Relaxed surfaces of Ba2PdZn (R3m)

Miller indices refer to the conventional cell with roughly a = 4.6 Å, c = 25.1 Å. A slab's termination, or an adsorbate's site, needn't be the most stable one. Unless it was free, the lattice is the bulk crystal's, which may come from another functional.

A (0001) slab with H added as an adsorbate (Ba6HPd3Zn3), relaxed in RPBE with the first 9 atoms held:
13
Lattice="0 7.8385 0 -6.7883 3.9192 0 0 0 20.1567" pbc="T T F"
Ba 0 0 6.619
Ba -2.263 3.919 6.619
Ba -4.526 7.838 6.619
Pd -2.263 1.306 8.821
Zn -4.526 2.613 8.828
Zn 0 2.613 8.828
Pd -4.526 5.226 8.821
Pd 0 5.226 8.821
Zn -2.263 6.532 8.828
Ba -2.263 4.031 11.063
Ba -4.429 7.783 11.063
Ba -0.096 7.783 11.063
H -2.263 6.532 11.985

A (0001) slab with H added as an adsorbate (Ba6HPd3Zn3), relaxed in RPBE with the first 9 atoms held:
13
Lattice="0 7.8385 0 -6.7883 3.9192 0 0 0 20.1567" pbc="T T F"
Ba 0 0 6.619
Ba -2.263 3.919 6.619
Ba -4.526 7.838 6.619
Pd -2.263 1.306 8.821
Zn -4.526 2.613 8.828
Zn 0 2.613 8.828
Pd -4.526 5.226 8.821
Pd 0 5.226 8.821
Zn -2.263 6.532 8.828
Ba -2.129 3.996 11.078
Ba 0 7.684 11.078
Ba -4.659 7.916 11.078
H 0 5.226 12.205

A (0001) slab with OH added as an adsorbate (Ba6HOPd3Zn3), relaxed in RPBE with the first 9 atoms held:
14
Lattice="0 7.8385 0 -6.7883 3.9192 0 0 0 20.1567" pbc="T T F"
Ba 0 0 6.619
Ba -2.263 3.919 6.619
Ba -4.526 7.838 6.619
Pd -2.263 1.306 8.821
Zn -4.526 2.613 8.828
Zn 0 2.613 8.828
Pd -4.526 5.226 8.821
Pd 0 5.226 8.821
Zn -2.263 6.532 8.828
Ba -2.263 4.067 11.104
Ba -4.397 7.764 11.104
Ba -0.128 7.764 11.104
O -2.263 6.532 12.291
H -2.263 6.532 13.265

A (0001) slab with OH added as an adsorbate (Ba6HOPd3Zn3), relaxed in RPBE with the first 9 atoms held:
14
Lattice="0 7.8385 0 -6.7883 3.9192 0 0 0 20.1567" pbc="T T F"
Ba 0 0 6.619
Ba -2.263 3.919 6.619
Ba -4.526 7.838 6.619
Pd -2.263 1.306 8.821
Zn -4.526 2.613 8.828
Zn 0 2.613 8.828
Pd -4.526 5.226 8.821
Pd 0 5.226 8.821
Zn -2.263 6.532 8.828
Ba -0.149 0.086 11.115
Ba -2.263 3.747 11.115
Ba -4.377 7.924 11.115
O -2.263 1.306 12.371
H -2.263 9.144 13.344
